Relaxed structures from a DFT study of these cases:
- C on Si's site with added H near the interface of SiO2 on Si(001)
- C on Si's site near the interface of SiO2 on Si(001)

They can include metastable forms and reference structures, such as a clean host or a free molecule. Learned potentials proposed many of the starting structures, and made any amorphous part.

A periodic cell (CH7O86Si165, charge -1), relaxed in r2SCAN:
259
Lattice="12.1738 0 0 0 12.1738 0 -0.3008 0.1299 29.8115" pbc="T T T"
O 0.978 8.334 0.005
O 5.989 6.077 0.107
Si 9.373 11.263 0.106
O 3.827 1.397 0.215
Si 2.475 8.953 0.411
Si 2.278 0.931 0.55
O 10.434 10.106 0.478
Si 4.501 5.557 0.645
Si 11.736 7.687 0.637
Si 7.13 10.575 0.632
Si 5.307 1.928 0.704
Si 11.924 3.916 0.74
Si 7.476 6.621 0.684
Si 9.575 3.293 0.901
O 9.887 0.324 1.002
Si 2.341 10.987 1.689
Si 3.533 7.344 1.831
Si 6.131 0.087 1.932
Si 7.221 8.598 1.939
Si 10.921 9.445 1.926
Si 1.13 2.441 1.959
Si 8.427 4.97 2.047
Si 12.112 5.878 1.989
Si 4.838 3.742 2.078
Si 9.676 1.401 2.223
Si 5.342 8.016 3.248
Si 0.528 10.425 3.171
Si 4.192 11.566 3.158
Si 2.934 3.148 3.324
Si 1.776 6.649 3.266
Si 9.057 9.105 3.341
Si 7.821 0.695 3.443
Si 6.656 4.287 3.424
Si 10.261 5.562 3.398
Si 11.593 1.789 3.459
Si 3.559 1.227 4.572
Si 1.138 8.557 4.552
Si 4.771 9.809 4.642
Si 10.885 3.686 4.709
Si 2.376 4.926 4.73
Si 6.007 6.186 4.652
Si 8.458 10.973 4.687
Si -0.036 12.117 4.734
Si 7.217 2.484 4.804
Si 9.665 7.352 4.77
Si 1.792 0.618 6.028
Si 5.343 1.833 6.037
Si 4.213 5.538 6.047
Si 11.535 7.981 6.031
Si 2.945 9.164 5.983
Si 6.614 10.37 6.032
Si 9.071 3.084 6.1
Si 0.533 4.315 6.059
Si 7.813 6.742 6.072
Si 10.275 11.574 6.068
Si 9.684 1.249 7.428
Si 1.155 2.463 7.38
Si 4.787 3.684 7.386
Si 8.432 4.915 7.439
Si -0.06 6.146 7.406
Si 3.579 7.362 7.39
Si 7.224 8.558 7.435
Si 10.89 9.766 7.431
Si 2.37 10.975 7.391
Si 5.99 12.19 7.401
Si 7.827 0.645 8.749
Si 2.974 3.08 8.744
Si 11.514 1.889 8.776
Si 6.592 4.289 8.781
Si 10.282 5.533 8.767
Si 1.767 6.738 8.763
Si 5.397 7.944 8.787
Si 9.068 9.138 8.799
Si 0.541 10.41 8.763
Si 4.176 11.562 8.778
Si -0.064 0.067 10.126
Si 3.579 1.251 10.104
Si 7.232 2.472 10.124
Si 2.393 4.9 10.114
Si 1.13 8.569 10.101
Si 8.432 10.993 10.106
Si 10.931 3.736 10.152
Si 5.97 6.107 10.171
Si 9.679 7.303 10.179
Si 4.77 9.744 10.16
Si 10.261 11.611 11.444
Si 1.761 0.674 11.486
Si 5.398 1.869 11.472
Si 9.072 3.111 11.462
Si 0.616 4.343 11.527
Si 7.824 6.687 11.511
Si 11.537 7.918 11.512
Si 2.928 9.107 11.501
Si 6.603 10.402 11.476
Si 4.14 5.516 11.572
Si 5.999 0.063 12.847
Si 9.674 1.282 12.791
Si 7.13 8.534 12.791
Si 10.85 9.773 12.773
Si 2.308 10.966 12.773
Si 1.235 2.511 12.887
Si 4.794 3.655 12.885
Si 8.51 4.888 12.909
Si 0.241 6.208 12.945
Si 3.297 7.268 12.974
Si 11.514 1.864 14.13
Si 10.472 5.537 14.145
C 1.762 6.73 14.069
Si 8.973 9.184 14.094
Si 0.553 10.178 14.117
Si 4.117 11.604 14.13
Si 7.853 0.739 14.184
Si 5.274 7.955 14.153
Si 6.613 4.246 14.278
Si 2.988 3.21 14.354
Si -0.071 12.115 15.331
Si 9.736 7.388 15.388
Si 10.91 3.657 15.534
Si 2.245 5.391 15.502
Si 5.968 6.176 15.492
Si 1.249 8.085 15.478
Si 4.785 9.813 15.519
Si 8.399 11.041 15.458
Si 3.553 1.177 15.623
Si 7.17 2.406 15.764
H 1.573 6.753 16.441
Si 7.955 6.62 16.62
Si 2.85 9.268 16.731
Si 10.376 11.36 16.675
Si 0.627 4.27 16.812
Si 11.392 8.355 16.753
Si 6.444 10.936 16.768
Si 1.761 12.231 16.759
Si 8.926 3.593 16.861
Si 4.182 5.66 16.913
Si 5.526 1.058 16.977
O 8.335 5.105 17.121
O 10.957 9.887 17.091
O 2.197 10.703 17.137
H 4.456 4.322 17.524
O 1.281 3.147 17.808
O 0.037 5.358 17.838
O 7.868 7.677 17.864
H 10.152 12.157 17.913
O 1.333 0.608 18.244
O 3.124 8.487 18.171
O 6.844 10.174 18.187
O 11.458 7.78 18.287
O 9.357 3.215 18.4
Si 4.152 7.313 18.64
Si 7.035 8.686 18.801
Si 1.624 2.036 18.924
Si 11.589 6.323 18.933
O 5.571 8.033 18.996
Si 4.63 1.332 19.192
O 3.208 2.146 19.264
O 10.132 5.732 19.306
Si 9.604 4.24 19.64
O 4.372 12.005 19.813
O 3.694 6.734 20.122
O 5.625 2.138 20.195
O 0.408 6.367 20.195
O 7.866 8.829 20.183
O 0.731 2.101 20.283
O 8.244 4.46 20.448
O 10.743 3.539 20.517
H 2.15 10.999 20.544
O 6.017 5.7 20.821
Si 3.469 11.39 21.034
O 10.574 0.949 21.075
O 7.986 1.504 21.112
Si 11.526 2.277 21.106
H 2.382 8.018 21.078
O 8.721 11.175 21.082
Si 4.659 6.368 21.389
Si 6.52 2.026 21.532
Si 8.134 9.724 21.501
Si 9.117 0.468 21.616
Si 7.187 4.88 21.562
Si 0.547 6.955 21.68
O 4.201 10.107 21.695
O 1.746 8.03 21.801
O 11.334 7.672 22.08
O 3.312 0.35 22.19
O 6.625 3.499 22.205
O 5.05 7.704 22.204
O 3.95 5.259 22.331
O 6.729 9.825 22.288
O 9.213 9.083 22.504
O 5.832 1.036 22.628
Si 5.244 9.264 22.579
O 11.803 2.672 22.661
O 0.78 5.681 22.654
O 7.759 5.813 22.759
O 9.061 0.495 23.238
Si 4.308 1.124 23.195
O 3.881 2.679 23.169
O 9.981 4.593 23.179
Si 10.383 8.259 23.224
Si 3.86 4.229 23.576
Si 11.011 3.512 23.801
Si 8.951 5.652 23.842
O 9.702 7.058 24.084
Si 1.072 5.298 24.184
O 11.276 9.157 24.245
O 5.01 9.438 24.185
O 2.449 4.487 24.31
O 11.313 0.234 24.463
Si 9.859 0.925 24.563
O 4.231 0.444 24.672
O 10.098 2.516 24.686
O -0.097 4.306 24.724
O 5.035 4.515 24.665
O 1.132 6.655 25.046
O 1.695 11.982 24.977
O 4.805 7.058 25.12
O 8.402 5.107 25.255
Si 5.442 8.509 25.442
O 7.068 8.492 25.611
Si 0.222 12.158 25.62
Si 4.945 5.623 25.843
Si 3.088 12.272 25.763
O 9.07 0.452 25.873
Si 11.178 9.38 25.854
O 9.588 9.423 26.123
O -0.251 10.756 26.321
Si 1.122 7.375 26.488
O 2.265 8.522 26.5
O 0.319 1.322 26.573
Si 8.068 9.27 26.631
O 2.915 1.394 26.731
Si 7.757 5.086 26.73
O 6.284 5.748 26.727
O 11.87 8.138 26.651
O 3.319 11.005 26.736
O 3.681 5.262 26.765
O 7.458 10.763 26.807
O 4.824 8.973 26.872
O 7.469 3.567 27.188
Si 8.288 12.105 27.169
Si 3.33 9.476 27.256
Si 1.566 1.931 27.462
O 1.762 3.552 27.615
O 1.393 6.212 27.605
O 7.286 1.05 27.744
O 8.733 5.901 27.742
Si 2.488 5.01 27.815
O 8.154 8.487 28.041
O 9.332 11.736 28.348
Si 7.298 2.526 28.403
Si 8.739 7.163 28.795
O 3.029 9.378 28.844
O 1.283 1.216 28.89
H -0.152 4.283 29.141
O 5.904 2.613 29.241
H 6.039 10.49 29.201
O 8.573 2.805 29.349
O 3.177 5.154 29.276
O 10.272 7.437 29.32

A periodic cell (CH7O86Si165, charge -1), relaxed in r2SCAN:
259
Lattice="12.1738 0 0 0 12.1738 0 -0.3008 0.1299 29.8115" pbc="T T T"
O 0.97 8.327 0.002
O 5.972 6.068 0.098
Si 9.353 11.256 0.104
O 3.807 1.39 0.211
Si 2.464 8.954 0.409
Si 2.255 0.926 0.54
O 10.405 10.09 0.471
Si 4.486 5.552 0.646
Si 11.731 7.681 0.64
Si 7.107 10.568 0.623
Si 5.287 1.918 0.701
Si 11.9 3.906 0.736
Si 7.459 6.615 0.673
Si 9.552 3.28 0.897
O 9.868 0.305 1.014
Si 2.313 10.983 1.685
Si 3.511 7.337 1.827
Si 6.104 0.074 1.929
Si 7.194 8.588 1.929
Si 10.896 9.435 1.921
Si 1.101 2.428 1.955
Si 8.4 4.957 2.038
Si 12.09 5.866 1.988
Si 4.814 3.732 2.074
Si 9.648 1.391 2.226
Si 5.316 8.005 3.244
Si 0.5 10.416 3.165
Si 4.162 11.555 3.154
Si 2.907 3.134 3.319
Si 1.754 6.635 3.263
Si 9.028 9.088 3.332
Si 7.791 0.681 3.443
Si 6.63 4.277 3.421
Si 10.232 5.544 3.391
Si 11.564 1.777 3.46
Si 1.103 8.542 4.543
Si 3.526 1.212 4.571
Si 5.971 6.172 4.65
Si 4.735 9.794 4.636
Si 10.849 3.67 4.709
Si 2.342 4.908 4.729
Si 8.423 10.951 4.679
Si 12.104 12.1 4.731
Si 7.182 2.469 4.802
Si 9.626 7.331 4.761
Si 1.757 0.598 6.027
Si 5.308 1.817 6.037
Si 4.176 5.519 6.047
Si 11.495 7.956 6.017
Si 2.907 9.145 5.975
Si 6.576 10.35 6.026
Si 9.032 3.066 6.102
Si 0.496 4.297 6.058
Si 7.774 6.726 6.07
Si 10.238 11.547 6.059
Si 9.642 1.218 7.417
Si 1.112 2.441 7.379
Si 4.744 3.663 7.39
Si 8.383 4.9 7.439
Si 12.068 6.126 7.401
Si 3.531 7.343 7.387
Si 7.181 8.541 7.433
Si 10.844 9.732 7.42
Si 2.327 10.949 7.387
Si 5.953 12.168 7.397
Si 7.791 0.614 8.748
Si 2.926 3.061 8.746
Si 11.464 1.855 8.764
Si 6.544 4.27 8.789
Si 10.231 5.519 8.76
Si 1.718 6.717 8.762
Si 5.35 7.92 8.78
Si 9.026 9.112 8.799
Si 0.494 10.363 8.751
Si 4.135 11.538 8.769
Si 3.525 1.221 10.094
Si 7.2 2.444 10.117
Si 10.882 3.712 10.123
Si 2.328 4.877 10.111
Si 1.064 8.532 10.11
Si 8.396 10.966 10.117
Si 12.054 12.191 10.097
Si 5.904 6.089 10.179
Si 9.631 7.283 10.182
Si 4.727 9.719 10.151
Si 5.36 1.826 11.447
Si 1.692 0.619 11.453
Si 9.032 3.1 11.459
Si 0.551 4.3 11.514
Si 7.768 6.66 11.506
Si 11.486 7.851 11.536
Si 2.883 9.072 11.486
Si 6.561 10.358 11.477
Si 10.224 11.604 11.46
Si 4.063 5.5 11.585
Si 2.298 10.941 12.747
Si 9.659 1.291 12.806
Si 1.166 2.456 12.845
Si 4.772 3.618 12.842
Si 7.086 8.491 12.806
Si 10.793 9.734 12.753
Si 5.97 12.205 12.83
Si 8.43 4.866 12.91
Si 0.186 6.077 13.02
Si 3.249 7.282 13.003
C 1.697 6.817 14.092
Si 8.934 9.15 14.099
Si 0.49 10.257 14.067
Si 4.105 11.55 14.124
Si 7.819 0.727 14.156
Si 11.479 1.902 14.183
Si 2.981 3.037 14.237
Si 10.378 5.485 14.169
Si 5.224 7.919 14.182
Si 6.546 4.204 14.274
Si 1.662 4.927 14.725
Si 1.184 8.296 15.29
Si 9.678 7.35 15.409
Si 8.38 11.033 15.417
Si -0.101 12.14 15.367
Si 5.922 6.129 15.501
Si 4.777 9.781 15.546
Si 3.546 1.097 15.631
Si 10.832 3.679 15.634
Si 7.103 2.367 15.738
Si 0.661 4.301 16.743
Si 7.897 6.579 16.651
Si 11.376 8.324 16.7
Si 2.824 9.226 16.715
Si 10.338 11.332 16.667
Si 6.461 10.924 16.762
Si 1.751 12.183 16.78
Si 8.819 3.533 16.88
Si 5.511 1.018 16.973
H 3.305 4.995 17.035
O 10.931 9.851 17.038
O 8.237 5.053 17.146
O 2.158 10.645 17.181
Si 4.641 5.562 17.37
O 0.56 5.647 17.65
O 1.224 3.179 17.805
O 7.72 7.588 17.933
H 10.102 12.089 17.927
H 5.4 4.528 18.126
O 3.092 8.349 18.097
O 1.346 0.62 18.247
O 11.493 7.778 18.244
O 6.967 10.196 18.165
O 9.178 3.109 18.434
Si 11.784 6.294 18.775
Si 4.233 7.394 18.76
Si 7.053 8.732 18.849
Si 1.627 2.064 18.901
O 10.402 5.469 18.87
Si 4.627 1.335 19.177
O 3.219 2.18 19.217
O 5.525 8.298 19.16
Si 9.645 4.208 19.537
O 4.352 12.016 19.809
O 5.638 2.134 20.171
O 0.382 6.31 20.177
O 3.712 6.851 20.235
O 7.938 8.849 20.2
O 0.753 2.133 20.273
O 8.401 4.771 20.38
O 10.705 3.499 20.497
H 2.151 11.027 20.614
O 6.065 5.8 20.814
O 10.627 0.936 21.087
O 8.027 1.498 21.057
Si 11.547 2.284 21.101
H 2.406 7.958 21.106
O 8.786 11.179 21.107
Si 3.483 11.418 21.064
Si 6.576 2.059 21.48
Si 7.281 4.987 21.497
Si 4.72 6.432 21.453
Si 8.174 9.742 21.526
Si 9.157 0.484 21.613
Si 0.523 6.958 21.641
O 1.664 8.095 21.709
O 4.219 10.143 21.738
O 6.757 3.56 22.062
O 11.298 7.64 22.062
O 3.373 0.407 22.195
O 5.112 7.748 22.291
O 6.756 9.884 22.282
O 4.023 5.295 22.36
O 5.895 1.123 22.631
O 11.823 2.708 22.646
O 0.825 5.709 22.63
O 9.213 9.082 22.556
Si 5.282 9.32 22.618
O 7.788 5.865 22.764
O 9.073 0.558 23.233
Si 4.369 1.175 23.202
O 3.932 2.725 23.182
O 9.984 4.6 23.186
Si 10.398 8.248 23.239
Si 3.901 4.268 23.601
Si 11.036 3.535 23.799
Si 8.963 5.663 23.858
O 9.735 7.055 24.125
Si 1.101 5.334 24.166
O 11.316 9.147 24.235
O 5.055 9.498 24.224
O 2.479 4.528 24.309
O 11.334 0.24 24.438
Si 9.888 0.947 24.562
O 4.276 0.479 24.673
O 10.15 2.533 24.703
O -0.068 4.343 24.704
O 5.07 4.547 24.694
O 1.153 6.69 25.028
O 1.731 12.004 24.951
O 4.812 7.094 25.14
O 8.391 5.107 25.258
Si 5.467 8.537 25.467
O 7.093 8.494 25.619
Si 0.253 12.169 25.59
Si 3.119 0.117 25.751
Si 11.208 9.39 25.842
O 9.102 0.465 25.871
Si 4.96 5.661 25.866
O 9.617 9.438 26.11
O -0.214 10.767 26.294
O 0.339 1.332 26.544
Si 1.144 7.392 26.481
O 2.294 8.532 26.499
Si 8.1 9.279 26.627
O 2.933 1.405 26.727
Si 7.757 5.097 26.738
O 6.298 5.791 26.75
O 11.894 8.156 26.652
O 3.339 11.018 26.719
O 3.694 5.282 26.775
O 7.482 10.771 26.788
O 4.849 8.996 26.899
O 7.444 3.584 27.195
Si 8.301 12.118 27.157
Si 3.347 9.495 27.261
Si 1.576 1.938 27.448
O 1.766 3.56 27.598
O 1.398 6.219 27.589
O 7.281 1.059 27.709
O 8.747 5.902 27.741
Si 2.489 5.017 27.81
O 8.183 8.498 28.038
Si 7.281 2.523 28.395
O 9.326 11.752 28.353
Si 8.742 7.164 28.795
O 3.02 9.4 28.845
O 1.275 1.222 28.872
H -0.171 4.269 29.137
O 5.888 2.593 29.235
H 6.021 10.487 29.189
O 8.559 2.788 29.341
O 3.16 5.15 29.278
O 10.273 7.426 29.321

A periodic cell (CH7O86Si165, charge -1), relaxed in r2SCAN:
259
Lattice="12.1738 0 0 0 12.1738 0 -0.3008 0.1299 29.8115" pbc="T T T"
O 0.99 8.312 0.006
O 5.997 6.052 0.109
Si 9.38 11.236 0.105
O 3.842 1.368 0.22
Si 2.485 8.938 0.409
Si 2.289 0.908 0.549
O 10.443 10.084 0.485
Si 4.506 5.537 0.644
Si 11.748 7.664 0.638
Si 7.138 10.547 0.635
Si 5.319 1.902 0.712
Si 11.934 3.891 0.748
Si 7.484 6.601 0.684
Si 9.584 3.271 0.905
O 9.886 0.303 0.996
Si 2.348 10.963 1.694
Si 3.54 7.324 1.833
Si 6.139 0.057 1.939
Si 7.225 8.571 1.945
Si 10.928 9.417 1.93
Si 1.14 2.411 1.962
Si 8.433 4.947 2.049
Si 12.121 5.855 1.993
Si 4.842 3.719 2.079
Si 9.681 1.374 2.223
Si 0.537 10.391 3.176
Si 4.2 11.533 3.166
Si 2.943 3.115 3.331
Si 1.786 6.619 3.271
Si 5.348 7.987 3.258
Si 9.062 9.072 3.344
Si 7.831 0.664 3.448
Si 6.662 4.261 3.428
Si 10.267 5.533 3.401
Si 11.602 1.752 3.456
Si 3.567 1.192 4.58
Si 1.144 8.524 4.56
Si 10.895 3.65 4.702
Si 2.382 4.893 4.737
Si 6.012 6.155 4.663
Si 4.777 9.776 4.657
Si 8.461 10.937 4.69
Si -0.032 12.079 4.736
Si 7.223 2.452 4.808
Si 9.669 7.321 4.777
Si 1.797 0.575 6.031
Si 5.353 1.792 6.047
Si 11.539 7.944 6.039
Si 2.949 9.125 5.995
Si 6.623 10.338 6.048
Si 9.087 3.046 6.095
Si 0.535 4.278 6.062
Si 4.219 5.498 6.059
Si 7.819 6.714 6.086
Si 10.28 11.528 6.068
Si 9.684 1.2 7.419
Si 1.15 2.418 7.376
Si 4.795 3.639 7.398
Si 8.454 4.877 7.432
Si -0.058 6.108 7.412
Si 3.584 7.321 7.404
Si 10.892 9.726 7.443
Si 2.37 10.934 7.403
Si 5.994 12.153 7.425
Si 7.236 8.532 7.458
Si 2.968 3.025 8.741
Si 7.842 0.607 8.766
Si 11.507 1.829 8.767
Si 6.626 4.235 8.768
Si 10.286 5.504 8.782
Si 1.767 6.691 8.772
Si 5.403 7.911 8.799
Si 9.083 9.107 8.834
Si 0.54 10.364 8.777
Si 4.172 11.512 8.798
Si 3.556 1.201 10.118
Si 7.257 2.434 10.143
Si 10.913 3.672 10.128
Si 2.39 4.839 10.108
Si 6.031 6.061 10.136
Si 1.129 8.521 10.114
Si 8.441 10.967 10.142
Si -0.078 12.191 10.139
Si 9.7 7.27 10.222
Si 4.757 9.695 10.193
Si 1.74 0.592 11.512
Si 5.401 1.807 11.45
Si 9.087 3.098 11.504
Si 0.592 4.233 11.489
Si 4.21 5.436 11.483
Si 7.833 6.662 11.545
Si 2.911 9.027 11.539
Si 6.6 10.359 11.494
Si 10.265 11.593 11.498
Si 11.572 7.862 11.563
Si 4.854 3.614 12.837
Si 7.117 8.506 12.83
Si 10.83 9.727 12.814
Si 2.28 10.892 12.826
Si 5.97 12.193 12.845
Si 9.697 1.287 12.854
Si 1.192 2.432 12.903
Si 0.255 6.055 12.915
Si 3.39 7.115 12.893
Si 8.546 4.892 12.967
C 1.921 6.335 13.881
Si 8.951 9.167 14.142
Si 7.811 0.745 14.152
Si 10.501 5.6 14.247
Si 5.242 7.925 14.175
Si 0.443 10.327 14.194
Si 4.096 11.546 14.153
Si 11.495 1.918 14.271
Si 3.06 3.047 14.255
Si 6.615 4.237 14.288
H 1.592 7.185 14.549
Si 2.399 5.07 15.278
Si 8.322 11.059 15.418
Si 5.961 6.164 15.506
Si 9.761 7.457 15.522
Si -0.154 12.148 15.48
Si 3.559 1.15 15.611
Si 4.658 9.75 15.576
Si 7.147 2.386 15.748
Si 10.922 3.75 15.663
Si 0.889 8.704 15.793
Si 7.939 6.599 16.648
Si 6.379 10.9 16.741
Si 1.752 0.186 16.821
Si 0.701 4.475 16.827
Si 10.16 11.509 16.779
Si 8.879 3.561 16.886
Si 4.121 5.71 16.873
Si 2.706 9.492 16.935
Si 5.513 1.039 16.971
O 8.261 5.064 17.133
Si 11.151 8.668 17.064
O 10.44 10.072 17.527
O 2.475 11.035 17.466
H 4.371 4.419 17.588
O 0.377 5.888 17.573
H 9.861 0.362 17.815
O 7.83 7.621 17.922
O 1.171 0.94 18.149
O 1.268 3.532 18.056
O 6.851 10.163 18.151
O 3.02 8.571 18.287
O 9.212 3.121 18.436
O 11.281 7.92 18.522
Si 4.072 7.376 18.627
Si 11.683 6.398 18.83
Si 6.999 8.685 18.797
O 10.357 5.492 18.941
O 5.51 8.074 18.945
Si 1.612 2.244 18.973
Si 4.624 1.355 19.18
O 3.214 2.195 19.24
Si 9.636 4.2 19.574
O 4.373 12.044 19.829
O 3.687 6.73 20.103
O 5.648 2.159 20.159
O 0.394 6.304 20.168
O 7.8 8.844 20.195
O 0.773 2.182 20.367
O 8.369 4.713 20.408
O 10.695 3.492 20.533
H 2.142 11.05 20.567
O 6.041 5.747 20.79
H 2.356 8.007 21.032
Si 3.471 11.422 21.043
O 10.619 0.924 21.096
O 8.021 1.499 21.067
Si 11.534 2.28 21.145
O 8.739 11.171 21.107
Si 4.672 6.389 21.362
Si 6.563 2.05 21.484
Si 7.245 4.958 21.512
Si 8.119 9.728 21.508
Si 9.143 0.47 21.615
Si 0.526 6.935 21.641
O 1.698 8.041 21.735
O 4.198 10.131 21.697
O 6.729 3.538 22.102
O 11.305 7.631 22.053
O 3.338 0.379 22.203
O 5.046 7.729 22.18
O 3.98 5.277 22.314
O 6.725 9.856 22.313
O 9.193 9.05 22.494
O 5.868 1.093 22.608
O 0.788 5.682 22.634
Si 5.239 9.283 22.579
O 11.784 2.683 22.698
O 7.755 5.856 22.765
O 9.067 0.546 23.236
Si 4.346 1.157 23.189
O 3.912 2.708 23.152
O 9.959 4.59 23.2
Si 10.377 8.241 23.207
Si 3.876 4.254 23.562
Si 11.001 3.53 23.835
Si 8.937 5.663 23.853
O 9.712 7.056 24.102
Si 1.082 5.313 24.168
O 11.28 9.149 24.212
O 5 9.439 24.188
O 2.458 4.499 24.287
O 11.325 0.249 24.45
Si 9.871 0.94 24.57
O 4.262 0.473 24.668
O 10.111 2.528 24.738
O -0.095 4.34 24.729
O 5.047 4.529 24.657
O 1.16 6.672 25.024
O 1.718 11.997 24.957
O 4.806 7.062 25.128
O 8.379 5.112 25.26
Si 5.445 8.512 25.444
O 7.072 8.487 25.605
Si 0.24 12.159 25.599
Si 3.11 12.284 25.748
Si 4.947 5.625 25.846
Si 11.188 9.375 25.822
O 9.086 0.434 25.872
O 9.598 9.421 26.102
O -0.232 10.748 26.284
Si 1.134 7.378 26.473
O 2.273 8.528 26.501
O 0.334 1.31 26.57
O 11.877 8.135 26.626
Si 8.082 9.259 26.62
O 2.93 1.398 26.726
Si 7.749 5.077 26.739
O 6.278 5.745 26.744
O 3.331 11.011 26.719
O 3.68 5.248 26.756
O 7.469 10.75 26.806
O 4.832 8.979 26.875
O 7.462 3.557 27.193
Si 8.304 12.089 27.167
Si 3.338 9.485 27.252
Si 1.578 1.922 27.459
O 1.762 3.545 27.617
O 1.397 6.208 27.587
O 7.304 1.036 27.743
O 8.736 5.88 27.749
Si 2.488 5.004 27.809
O 8.178 8.47 28.028
O 9.343 11.71 28.349
Si 7.308 2.51 28.406
Si 8.75 7.147 28.794
O 3.032 9.385 28.842
O 1.301 1.2 28.886
H -0.142 4.255 29.149
H 6.044 10.46 29.207
O 5.919 2.586 29.252
O 8.588 2.793 29.345
O 3.179 5.15 29.27
O 10.283 7.413 29.321
